Relaxed crystal structures

Bi16Ge16IrTe47 (Cm), relaxed in r2SCAN+rVV10:
{"group": "Cm", "cell": {"a": 14.583, "b": 25.615, "c": 14.215, "beta": 91.1}, "sites": [["Bi", "4b", 0, 0.0705, 0], ["Bi", "4b", 0.019, 0.4173, 0.0517], ["Bi", "4b", 0.0232, 0.0833, 0.5596], ["Bi", "4b", 0.0277, 0.4176, 0.5516], ["Bi", "4b", 0.2604, 0.1658, 0.0561], ["Bi", "4b", 0.2696, 0.3347, 0.0536], ["Bi", "4b", 0.2754, 0.1649, 0.5521], ["Bi", "4b", 0.2764, 0.3312, 0.5562], ["Ge", "2a", 0.2613, 0, 0.1296], ["Ge", "2a", 0.2676, 0, 0.9595], ["Ge", "2a", 0.2702, 0, 0.4677], ["Ge", "2a", 0.2767, 0, 0.6372], ["Ge", "2a", 0.7755, 0, 0.1245], ["Ge", "2a", 0.7781, 0, 0.4794], ["Ge", "2a", 0.7812, 0, 0.6511], ["Ge", "2a", 0.7847, 0, 0.9528], ["Ge", "4b", 0.0166, 0.2518, 0.9692], ["Ge", "4b", 0.0205, 0.2502, 0.1393], ["Ge", "4b", 0.0229, 0.2523, 0.4685], ["Ge", "4b", 0.0264, 0.2517, 0.6381], ["Ir", "2a", 0.9234, 0, 0.872], ["Te", "2a", 0.0903, 0, 0.1679], ["Te", "2a", 0.108, 0, 0.6947], ["Te", "2a", 0.4372, 0, 0.908], ["Te", "2a", 0.4382, 0, 0.4104], ["Te", "2a", 0.6092, 0, 0.6956], ["Te", "2a", 0.6095, 0, 0.188], ["Te", "2a", 0.9428, 0, 0.4161], ["Te", "4b", 0.0987, 0.1656, 0.1929], ["Te", "4b", 0.1043, 0.3355, 0.1928], ["Te", "4b", 0.1107, 0.168, 0.6952], ["Te", "4b", 0.1116, 0.335, 0.6952], ["Te", "4b", 0.1808, 0.0829, 0.4128], ["Te", "4b", 0.1829, 0.4167, 0.914], ["Te", "4b", 0.184, 0.25, 0.9136], ["Te", "4b", 0.186, 0.0841, 0.8994], ["Te", "4b", 0.194, 0.255, 0.4163], ["Te", "4b", 0.1942, 0.4176, 0.4156], ["Te", "4b", 0.349, 0.0816, 0.1912], ["Te", "4b", 0.351, 0.2477, 0.1923], ["Te", "4b", 0.3576, 0.2468, 0.6929], ["Te", "4b", 0.3611, 0.0838, 0.6924], ["Te", "4b", 0.3657, 0.4183, 0.1803], ["Te", "4b", 0.3745, 0.4257, 0.7324], ["Te", "4b", 0.4261, 0.3279, 0.9031], ["Te", "4b", 0.4312, 0.1652, 0.913], ["Te", "4b", 0.439, 0.1642, 0.4104], ["Te", "4b", 0.4414, 0.332, 0.4121]]}

AgBi15Ge16Te48 (C2), relaxed in r2SCAN+rVV10:
{"group": "C2", "cell": {"a": 14.65, "b": 25.359, "c": 14.483, "beta": 90.23}, "sites": [["Ag", "2a", 0, 0, 0], ["Bi", "2a", 0, 0.3298, 0], ["Bi", "2a", 0, 0.4974, 0], ["Bi", "2a", 0, 0.834, 0], ["Bi", "2b", 0, 0.3302, 0.5], ["Bi", "2b", 0, 0.4966, 0.5], ["Bi", "2b", 0, 0.8304, 0.5], ["Bi", "2b", 0, 0.997, 0.5], ["Bi", "4c", 0.245, 0.0778, 0.9956], ["Bi", "4c", 0.2483, 0.7464, 0.9988], ["Bi", "4c", 0.2499, 0.5799, 0.4997], ["Bi", "4c", 0.2496, 0.7468, 0.4999], ["Ge", "4c", 0.0003, 0.1634, 0.5834], ["Ge", "4c", 0.0004, 0.6634, 0.5834], ["Ge", "4c", 0.0003, 0.6635, 0.9165], ["Ge", "4c", 0.0012, 0.1625, 0.0833], ["Ge", "4c", 0.2473, 0.9145, 0.0805], ["Ge", "4c", 0.2499, 0.4137, 0.4166], ["Ge", "4c", 0.25, 0.415, 0.0866], ["Ge", "4c", 0.2495, 0.9137, 0.4165], ["Te", "4c", 0.0779, 0.0745, 0.1309], ["Te", "4c", 0.0776, 0.9216, 0.1289], ["Te", "4c", 0.0808, 0.413, 0.1391], ["Te", "4c", 0.0825, 0.9136, 0.6396], ["Te", "4c", 0.0829, 0.4136, 0.6398], ["Te", "4c", 0.0843, 0.2476, 0.6394], ["Te", "4c", 0.0839, 0.7479, 0.1389], ["Te", "4c", 0.0846, 0.0796, 0.64], ["Te", "4c", 0.0852, 0.2464, 0.1399], ["Te", "4c", 0.0845, 0.5795, 0.6395], ["Te", "4c", 0.0846, 0.5796, 0.1399], ["Te", "4c", 0.0845, 0.7474, 0.6396], ["Te", "4c", 0.1628, 0.9969, 0.8581], ["Te", "4c", 0.1653, 0.4974, 0.36], ["Te", "4c", 0.1651, 0.8299, 0.3598], ["Te", "4c", 0.1654, 0.8301, 0.8605], ["Te", "4c", 0.1655, 0.9976, 0.3603], ["Te", "4c", 0.1658, 0.3296, 0.3607], ["Te", "4c", 0.1673, 0.1631, 0.3602], ["Te", "4c", 0.1665, 0.1641, 0.8603], ["Te", "4c", 0.1672, 0.4979, 0.8627], ["Te", "4c", 0.1673, 0.6635, 0.3604], ["Te", "4c", 0.1683, 0.6623, 0.8615], ["Te", "4c", 0.1686, 0.3305, 0.8626]]}

Bi16FeGe16Te47 (P1), relaxed in r2SCAN+rVV10:
{"group": "P1", "cell": {"a": 14.689, "b": 14.722, "c": 14.358, "alpha": 90.58, "beta": 89.43, "gamma": 119.96}, "sites": [["Bi", "1a", 0.1667, 0.3333, 0], ["Bi", "1a", 0.3282, 0.1579, 0.0092], ["Bi", "1a", 0.1729, 0.3379, 0.499], ["Bi", "1a", 0.3381, 0.1655, 0.4967], ["Bi", "1a", 0.1765, 0.8629, 0.0327], ["Bi", "1a", 0.331, 0.6686, -0.0031], ["Bi", "1a", 0.1686, 0.8307, 0.4999], ["Bi", "1a", 0.3411, 0.6695, 0.4979], ["Bi", "1a", 0.6674, 0.3367, -0.0004], ["Bi", "1a", 0.8346, 0.1688, -0.0021], ["Bi", "1a", 0.6703, 0.3319, 0.5008], ["Bi", "1a", 0.8381, 0.1655, 0.4985], ["Bi", "1a", 0.6689, 0.8343, 0.0025], ["Bi", "1a", 0.8403, 0.6732, 0.0016], ["Bi", "1a", 0.6734, 0.834, 0.5003], ["Bi", "1a", 0.8358, 0.6632, 0.4995], ["Ge", "1a", 0.014, 0.0056, 0.1013], ["Ge", "1a", 0.0055, -0.0052, 0.4073], ["Ge", "1a", 0.0073, 0.0021, 0.5763], ["Ge", "1a", 0.0043, 0.0024, 0.9319], ["Ge", "1a", 0.0017, 0.5043, 0.084], ["Ge", "1a", 0.0037, 0.4977, 0.4149], ["Ge", "1a", 0.0013, 0.4969, 0.5826], ["Ge", "1a", 0.0037, 0.504, 0.916], ["Ge", "1a", 0.5034, 0.003, 0.0873], ["Ge", "1a", 0.5041, -0.0014, 0.414], ["Ge", "1a", 0.5011, -0.0014, 0.582], ["Ge", "1a", 0.501, 0.0006, 0.9193], ["Ge", "1a", 0.5009, 0.501, 0.0852], ["Ge", "1a", 0.5053, 0.5, 0.417], ["Ge", "1a", 0.504, 0.5014, 0.5847], ["Ge", "1a", 0.5017, 0.5011, 0.917], ["Fe", "1a", 0.1843, 0.0351, 0.1733], ["Te", "1a", 0.3348, -0.0022, 0.3595], ["Te", "1a", -0.0038, 0.1718, 0.1367], ["Te", "1a", 0.0056, 0.3313, 0.3587], ["Te", "1a", 0.331, 0.3332, 0.1419], ["Te", "1a", 0.1741, 0.1464, 0.3314], ["Te", "1a", 0.1713, 0.0005, 0.6378], ["Te", "1a", 0.3283, -0.0059, 0.87], ["Te", "1a", 0.0027, 0.1661, 0.6369], ["Te", "1a", 0.003, 0.3345, 0.861], ["Te", "1a", 0.3363, 0.3338, 0.6392], ["Te", "1a", 0.1693, 0.1662, 0.8648], ["Te", "1a", 0.1691, 0.5044, 0.1386], ["Te", "1a", 0.3382, 0.5006, 0.3601], ["Te", "1a", -0.0016, 0.6695, 0.1461], ["Te", "1a", 0.0045, 0.8262, 0.3542], ["Te", "1a", 0.3374, 0.8355, 0.1458], ["Te", "1a", 0.1713, 0.6654, 0.36], ["Te", "1a", 0.1701, 0.4934, 0.6349], ["Te", "1a", 0.3349, 0.5027, 0.861], ["Te", "1a", 0.0039, 0.6652, 0.6408], ["Te", "1a", 0.0123, 0.8395, 0.8721], ["Te", "1a", 0.334, 0.8318, 0.6399], ["Te", "1a", 0.1671, 0.6751, 0.8658], ["Te", "1a", 0.6712, 0.0039, 0.1413], ["Te", "1a", 0.8378, -0.0014, 0.3583], ["Te", "1a", 0.4996, 0.1692, 0.1433], ["Te", "1a", 0.5064, 0.3329, 0.3601], ["Te", "1a", 0.8338, 0.3364, 0.1385], ["Te", "1a", 0.6712, 0.1668, 0.3595], ["Te", "1a", 0.6697, 0.0018, 0.6387], ["Te", "1a", 0.838, -0.0007, 0.8667], ["Te", "1a", 0.4962, 0.1651, 0.638], ["Te", "1a", 0.4974, 0.3311, 0.8635], ["Te", "1a", 0.8348, 0.3301, 0.6401], ["Te", "1a", 0.6643, 0.1676, 0.8587], ["Te", "1a", 0.6684, 0.5021, 0.1398], ["Te", "1a", 0.8342, 0.495, 0.3612], ["Te", "1a", 0.4986, 0.6674, 0.1403], ["Te", "1a", 0.5058, 0.8312, 0.3593], ["Te", "1a", 0.835, 0.8361, 0.1401], ["Te", "1a", 0.6732, 0.6666, 0.3605], ["Te", "1a", 0.6719, 0.5019, 0.6403], ["Te", "1a", 0.8336, 0.5, 0.8617], ["Te", "1a", 0.5049, 0.6701, 0.6396], ["Te", "1a", 0.5035, 0.835, 0.8614], ["Te", "1a", 0.8405, 0.836, 0.6363], ["Te", "1a", 0.6708, 0.6688, 0.8625]]}

Bi16Ge16TcTe47 (P1), relaxed in r2SCAN+rVV10:
{"group": "P1", "cell": {"a": 14.575, "b": 14.764, "c": 14.421, "alpha": 91.08, "beta": 89.18, "gamma": 119.98}, "sites": [["Bi", "1a", 0.1667, 0.3333, 0], ["Bi", "1a", 0.3248, 0.1614, -0.0132], ["Bi", "1a", 0.1745, 0.3358, 0.4976], ["Bi", "1a", 0.3393, 0.1638, 0.4966], ["Bi", "1a", 0.1793, 0.8695, 0.0387], ["Bi", "1a", 0.3296, 0.6651, -0.0023], ["Bi", "1a", 0.1674, 0.8268, 0.5078], ["Bi", "1a", 0.3417, 0.6674, 0.5003], ["Bi", "1a", 0.6653, 0.3389, 0.0021], ["Bi", "1a", 0.8339, 0.1668, 0.0031], ["Bi", "1a", 0.6706, 0.3304, 0.506], ["Bi", "1a", 0.8383, 0.1628, 0.4983], ["Bi", "1a", 0.6727, 0.8374, 0.0127], ["Bi", "1a", 0.8459, 0.678, 0.0067], ["Bi", "1a", 0.6753, 0.8329, 0.5025], ["Bi", "1a", 0.8374, 0.6621, 0.5006], ["Ge", "1a", 0.0397, 0.0155, 0.0982], ["Ge", "1a", 0.0101, -0.0058, 0.4065], ["Ge", "1a", 0.0095, 0.0022, 0.5751], ["Ge", "1a", 0.0083, 0.0032, 0.9313], ["Ge", "1a", 0.0007, 0.5019, 0.0872], ["Ge", "1a", 0.0031, 0.4939, 0.4186], ["Ge", "1a", 0.0009, 0.4931, 0.5857], ["Ge", "1a", 0.0024, 0.4991, 0.92], ["Ge", "1a", 0.4916, -0.0027, 0.0958], ["Ge", "1a", 0.5037, -0.0049, 0.4192], ["Ge", "1a", 0.502, -0.0036, 0.5865], ["Ge", "1a", 0.4989, -0.0012, 0.9276], ["Ge", "1a", 0.5024, 0.5004, 0.0844], ["Ge", "1a", 0.5075, 0.4993, 0.4183], ["Ge", "1a", 0.5063, 0.5019, 0.5854], ["Ge", "1a", 0.5073, 0.5055, 0.9167], ["Tc", "1a", 0.2243, 0.0576, 0.1633], ["Te", "1a", 0.3295, -0.0127, 0.3671], ["Te", "1a", 0.0036, 0.1706, 0.1379], ["Te", "1a", 0.0055, 0.3285, 0.3595], ["Te", "1a", 0.332, 0.3285, 0.1372], ["Te", "1a", 0.1796, 0.1468, 0.3303], ["Te", "1a", 0.1742, 0.002, 0.6391], ["Te", "1a", 0.3242, -0.0172, 0.868], ["Te", "1a", 0.0026, 0.1649, 0.6358], ["Te", "1a", -0.0004, 0.3295, 0.8637], ["Te", "1a", 0.3384, 0.3334, 0.6385], ["Te", "1a", 0.1646, 0.1676, 0.8551], ["Te", "1a", 0.1695, 0.501, 0.1398], ["Te", "1a", 0.3391, 0.4986, 0.3611], ["Te", "1a", -0.0006, 0.6675, 0.1497], ["Te", "1a", 0.0093, 0.8247, 0.3582], ["Te", "1a", 0.3309, 0.8249, 0.15], ["Te", "1a", 0.1704, 0.6621, 0.3646], ["Te", "1a", 0.1714, 0.4902, 0.6359], ["Te", "1a", 0.3371, 0.5021, 0.8609], ["Te", "1a", -0.0005, 0.6583, 0.6468], ["Te", "1a", 0.0172, 0.8396, 0.8742], ["Te", "1a", 0.3362, 0.8282, 0.6447], ["Te", "1a", 0.1647, 0.6676, 0.8653], ["Te", "1a", 0.667, 0.0091, 0.1481], ["Te", "1a", 0.8396, -0.004, 0.3588], ["Te", "1a", 0.4561, 0.1475, 0.1529], ["Te", "1a", 0.5093, 0.3324, 0.362], ["Te", "1a", 0.8313, 0.3342, 0.1412], ["Te", "1a", 0.6672, 0.1653, 0.363], ["Te", "1a", 0.6729, 0.0012, 0.6411], ["Te", "1a", 0.8373, -0.0037, 0.8724], ["Te", "1a", 0.4956, 0.1624, 0.6415], ["Te", "1a", 0.5143, 0.3453, 0.8529], ["Te", "1a", 0.8345, 0.3256, 0.6423], ["Te", "1a", 0.6634, 0.1642, 0.866], ["Te", "1a", 0.6719, 0.5053, 0.1416], ["Te", "1a", 0.8327, 0.4905, 0.3647], ["Te", "1a", 0.4974, 0.6643, 0.143], ["Te", "1a", 0.5068, 0.8293, 0.3624], ["Te", "1a", 0.8566, 0.8471, 0.1425], ["Te", "1a", 0.6757, 0.6662, 0.3618], ["Te", "1a", 0.676, 0.5057, 0.6418], ["Te", "1a", 0.8273, 0.4914, 0.8694], ["Te", "1a", 0.507, 0.6701, 0.6413], ["Te", "1a", 0.5092, 0.8363, 0.8715], ["Te", "1a", 0.8439, 0.8363, 0.6367], ["Te", "1a", 0.6758, 0.6779, 0.8689]]}

Bi15AuGe16Te48 (C2), relaxed in r2SCAN+rVV10:
{"group": "C2", "cell": {"a": 14.677, "b": 25.344, "c": 14.57, "beta": 90.67}, "sites": [["Bi", "2a", 0, 0, 0], ["Bi", "2a", 0, 0.1657, 0], ["Bi", "2a", 0, 0.5001, 0], ["Bi", "2a", 0, 0.6671, 0], ["Bi", "2b", 0, 0.1661, 0.5], ["Bi", "2b", 0, 0.5012, 0.5], ["Bi", "2b", 0, 0.999, 0.5], ["Bi", "4c", 0.2485, 0.7471, 0.4883], ["Bi", "4c", 0.2493, 0.2493, 0.999], ["Bi", "4c", 0.2488, 0.4161, 0.4969], ["Bi", "4c", 0.2492, 0.4164, 0.9996], ["Au", "2b", 0, 0.6717, 0.5], ["Ge", "4c", 0, 0.8315, 0.4176], ["Ge", "4c", 0.0014, 0.3329, 0.0828], ["Ge", "4c", 0.0009, 0.3332, 0.4172], ["Ge", "4c", 0.0009, 0.8336, 0.0828], ["Ge", "4c", 0.2458, 0.5869, 0.5739], ["Ge", "4c", 0.2491, 0.0832, 0.9173], ["Ge", "4c", 0.2493, 0.5834, 0.9172], ["Ge", "4c", 0.2497, 0.0848, 0.5916], ["Te", "4c", 0.0726, 0.5972, 0.6193], ["Te", "4c", 0.0758, 0.7406, 0.6231], ["Te", "4c", 0.0793, 0.0811, 0.6383], ["Te", "4c", 0.0843, 0.0834, 0.1394], ["Te", "4c", 0.0837, 0.2493, 0.6405], ["Te", "4c", 0.0836, 0.5833, 0.1381], ["Te", "4c", 0.0849, 0.4176, 0.6376], ["Te", "4c", 0.0851, 0.7497, 0.1391], ["Te", "4c", 0.0851, 0.9178, 0.1385], ["Te", "4c", 0.0858, 0.2489, 0.1382], ["Te", "4c", 0.0859, 0.4168, 0.1385], ["Te", "4c", 0.0868, 0.9139, 0.6405], ["Te", "4c", 0.1632, 0.1666, 0.8616], ["Te", "4c", 0.1643, 0.4994, 0.3597], ["Te", "4c", 0.1637, 0.4999, 0.8603], ["Te", "4c", 0.1648, 0.6674, 0.8619], ["Te", "4c", 0.1649, 0.9991, 0.8618], ["Te", "4c", 0.1656, 0.3332, 0.8611], ["Te", "4c", 0.1662, 0.8325, 0.8616], ["Te", "4c", 0.1657, 0.8352, 0.3592], ["Te", "4c", 0.1674, 0.1687, 0.3661], ["Te", "4c", 0.1681, 0.3312, 0.3633], ["Te", "4c", 0.1709, 0.6674, 0.347], ["Te", "4c", 0.1723, 0.0026, 0.3661]]}

Bi16PdGe16Te47 (P1), relaxed in r2SCAN+rVV10:
{"group": "P1", "cell": {"a": 14.597, "b": 14.716, "c": 14.557, "alpha": 90.51, "beta": 89.81, "gamma": 120.17}, "sites": [["Bi", "1a", 0.1667, 0.3333, 0], ["Bi", "1a", 0.3288, 0.1683, -0.0286], ["Bi", "1a", 0.1674, 0.3324, 0.497], ["Bi", "1a", 0.3327, 0.1647, 0.4986], ["Bi", "1a", 0.175, 0.8544, 0.0176], ["Bi", "1a", 0.3326, 0.6646, 0.0004], ["Bi", "1a", 0.1639, 0.8297, 0.5054], ["Bi", "1a", 0.3332, 0.6649, 0.4997], ["Bi", "1a", 0.6645, 0.3351, 0.0067], ["Bi", "1a", 0.8362, 0.1669, 0.0039], ["Bi", "1a", 0.665, 0.3299, 0.5026], ["Bi", "1a", 0.8318, 0.1635, 0.4973], ["Bi", "1a", 0.6735, 0.8384, 0.0089], ["Bi", "1a", 0.8412, 0.676, 0.0038], ["Bi", "1a", 0.6674, 0.8319, 0.5007], ["Bi", "1a", 0.8332, 0.6644, 0.5001], ["Ge", "1a", 0.0441, 0.0098, 0.0902], ["Ge", "1a", 0.001, -0.002, 0.4155], ["Ge", "1a", -0.0001, -0.0002, 0.5813], ["Ge", "1a", 0.0065, 0.0026, 0.9265], ["Ge", "1a", 0.0004, 0.5027, 0.0888], ["Ge", "1a", -0.0019, 0.496, 0.4191], ["Ge", "1a", -0.0021, 0.4959, 0.5847], ["Ge", "1a", -0.001, 0.5013, 0.9233], ["Ge", "1a", 0.4902, -0.0049, 0.0889], ["Ge", "1a", 0.4968, -0.0039, 0.4185], ["Ge", "1a", 0.4987, -0.0028, 0.5843], ["Ge", "1a", 0.4992, -0.0025, 0.9228], ["Ge", "1a", 0.5011, 0.4997, 0.0823], ["Ge", "1a", 0.5007, 0.4983, 0.4163], ["Ge", "1a", 0.5007, 0.5003, 0.5819], ["Ge", "1a", 0.5041, 0.506, 0.9165], ["Pd", "1a", 0.2221, 0.0396, 0.1204], ["Te", "1a", 0.3243, -0.0097, 0.3651], ["Te", "1a", 0.0101, 0.1652, 0.1361], ["Te", "1a", -0.0012, 0.3297, 0.36], ["Te", "1a", 0.3338, 0.3257, 0.1305], ["Te", "1a", 0.1697, 0.1635, 0.3571], ["Te", "1a", 0.1683, 0.0015, 0.6392], ["Te", "1a", 0.3293, -0.0117, 0.8568], ["Te", "1a", -0.0029, 0.1664, 0.6358], ["Te", "1a", 0.0002, 0.3356, 0.8642], ["Te", "1a", 0.3328, 0.332, 0.6367], ["Te", "1a", 0.1593, 0.1711, 0.8497], ["Te", "1a", 0.1681, 0.499, 0.1404], ["Te", "1a", 0.3318, 0.4968, 0.36], ["Te", "1a", 0.0022, 0.6721, 0.1444], ["Te", "1a", 0.004, 0.8318, 0.361], ["Te", "1a", 0.329, 0.8222, 0.1438], ["Te", "1a", 0.1652, 0.6647, 0.3644], ["Te", "1a", 0.1678, 0.4969, 0.6379], ["Te", "1a", 0.334, 0.5011, 0.8593], ["Te", "1a", -0.0052, 0.6607, 0.6438], ["Te", "1a", 0.0082, 0.8362, 0.8657], ["Te", "1a", 0.3324, 0.8277, 0.6404], ["Te", "1a", 0.1624, 0.676, 0.8733], ["Te", "1a", 0.6659, 0.0077, 0.1435], ["Te", "1a", 0.832, -0.0033, 0.3595], ["Te", "1a", 0.4487, 0.14, 0.1419], ["Te", "1a", 0.5007, 0.3306, 0.361], ["Te", "1a", 0.8309, 0.3337, 0.142], ["Te", "1a", 0.6616, 0.1656, 0.3614], ["Te", "1a", 0.6684, -0.0005, 0.6386], ["Te", "1a", 0.836, -0.0006, 0.8705], ["Te", "1a", 0.4976, 0.1641, 0.6408], ["Te", "1a", 0.5117, 0.3438, 0.8541], ["Te", "1a", 0.8304, 0.3271, 0.6391], ["Te", "1a", 0.6669, 0.1655, 0.8684], ["Te", "1a", 0.671, 0.5051, 0.1402], ["Te", "1a", 0.8293, 0.4953, 0.3639], ["Te", "1a", 0.4985, 0.665, 0.1404], ["Te", "1a", 0.4999, 0.8303, 0.3621], ["Te", "1a", 0.8569, 0.8469, 0.1371], ["Te", "1a", 0.669, 0.6665, 0.3611], ["Te", "1a", 0.6701, 0.503, 0.6387], ["Te", "1a", 0.8229, 0.4895, 0.8708], ["Te", "1a", 0.501, 0.6676, 0.6385], ["Te", "1a", 0.5057, 0.8327, 0.8687], ["Te", "1a", 0.8336, 0.8323, 0.6389], ["Te", "1a", 0.6731, 0.6764, 0.866]]}

Bi16Ge16RuTe47 (P1), relaxed in r2SCAN+rVV10:
{"group": "P1", "cell": {"a": 14.538, "b": 14.746, "c": 14.405, "alpha": 91.31, "beta": 88.84, "gamma": 120.12}, "sites": [["Bi", "1a", 0.1667, 0.3333, 0], ["Bi", "1a", 0.3272, 0.1606, -0.0153], ["Bi", "1a", 0.1786, 0.3354, 0.4981], ["Bi", "1a", 0.3425, 0.1631, 0.495], ["Bi", "1a", 0.1861, 0.8866, 0.0464], ["Bi", "1a", 0.3308, 0.6667, -0.0027], ["Bi", "1a", 0.1733, 0.8284, 0.5075], ["Bi", "1a", 0.3462, 0.6676, 0.5014], ["Bi", "1a", 0.6644, 0.3373, 0.0044], ["Bi", "1a", 0.8344, 0.1671, 0.0041], ["Bi", "1a", 0.6742, 0.3304, 0.5074], ["Bi", "1a", 0.8431, 0.1636, 0.5009], ["Bi", "1a", 0.6763, 0.8376, 0.0164], ["Bi", "1a", 0.8503, 0.6802, 0.0113], ["Bi", "1a", 0.6802, 0.8334, 0.5035], ["Bi", "1a", 0.8419, 0.6627, 0.503], ["Ge", "1a", 0.0504, 0.0246, 0.104], ["Ge", "1a", 0.0167, -0.0042, 0.4052], ["Ge", "1a", 0.0149, 0.0033, 0.5747], ["Ge", "1a", 0.0113, 0.0056, 0.9361], ["Ge", "1a", 0.0016, 0.5025, 0.0878], ["Ge", "1a", 0.0075, 0.4946, 0.4197], ["Ge", "1a", 0.0047, 0.4944, 0.5872], ["Ge", "1a", 0.0037, 0.4995, 0.9199], ["Ge", "1a", 0.4932, 0.0004, 0.0991], ["Ge", "1a", 0.5097, -0.0047, 0.4226], ["Ge", "1a", 0.5072, -0.0028, 0.5902], ["Ge", "1a", 0.5016, -0.0016, 0.9301], ["Ge", "1a", 0.5011, 0.4973, 0.0857], ["Ge", "1a", 0.5125, 0.4998, 0.419], ["Ge", "1a", 0.5096, 0.5019, 0.5866], ["Ge", "1a", 0.5094, 0.506, 0.9173], ["Ru", "1a", 0.2262, 0.0689, 0.1503], ["Te", "1a", 0.3378, -0.0113, 0.3675], ["Te", "1a", 0.0027, 0.1741, 0.1395], ["Te", "1a", 0.0092, 0.3287, 0.3601], ["Te", "1a", 0.3272, 0.3233, 0.1376], ["Te", "1a", 0.1889, 0.1442, 0.3265], ["Te", "1a", 0.1787, 0.0025, 0.64], ["Te", "1a", 0.3249, -0.0215, 0.8696], ["Te", "1a", 0.0077, 0.1655, 0.6381], ["Te", "1a", 0, 0.3293, 0.863], ["Te", "1a", 0.3407, 0.3331, 0.6393], ["Te", "1a", 0.1676, 0.1681, 0.8548], ["Te", "1a", 0.1706, 0.5016, 0.1402], ["Te", "1a", 0.3439, 0.4989, 0.3617], ["Te", "1a", 0.0026, 0.6687, 0.1522], ["Te", "1a", 0.012, 0.823, 0.3599], ["Te", "1a", 0.3321, 0.8259, 0.1505], ["Te", "1a", 0.1761, 0.6624, 0.3648], ["Te", "1a", 0.1747, 0.4898, 0.6368], ["Te", "1a", 0.3396, 0.503, 0.8611], ["Te", "1a", 0.0041, 0.6603, 0.6485], ["Te", "1a", 0.0221, 0.8423, 0.8786], ["Te", "1a", 0.3393, 0.8282, 0.6463], ["Te", "1a", 0.1668, 0.6683, 0.8649], ["Te", "1a", 0.6687, 0.0104, 0.1501], ["Te", "1a", 0.8452, -0.0022, 0.3599], ["Te", "1a", 0.4567, 0.1494, 0.1569], ["Te", "1a", 0.5138, 0.3327, 0.3611], ["Te", "1a", 0.8306, 0.3346, 0.1422], ["Te", "1a", 0.6737, 0.1658, 0.3652], ["Te", "1a", 0.6779, 0.0012, 0.6445], ["Te", "1a", 0.8396, -0.0039, 0.8743], ["Te", "1a", 0.4996, 0.1628, 0.6441], ["Te", "1a", 0.5177, 0.3469, 0.8513], ["Te", "1a", 0.8369, 0.3267, 0.6444], ["Te", "1a", 0.6648, 0.1648, 0.8664], ["Te", "1a", 0.6718, 0.5048, 0.1436], ["Te", "1a", 0.8372, 0.4914, 0.3658], ["Te", "1a", 0.4964, 0.6619, 0.1443], ["Te", "1a", 0.5122, 0.8295, 0.3632], ["Te", "1a", 0.861, 0.8511, 0.1444], ["Te", "1a", 0.6813, 0.6672, 0.3621], ["Te", "1a", 0.6785, 0.5052, 0.6447], ["Te", "1a", 0.8287, 0.4925, 0.8714], ["Te", "1a", 0.511, 0.6708, 0.643], ["Te", "1a", 0.5137, 0.8369, 0.8727], ["Te", "1a", 0.8484, 0.8376, 0.638], ["Te", "1a", 0.6798, 0.6787, 0.8713]]}
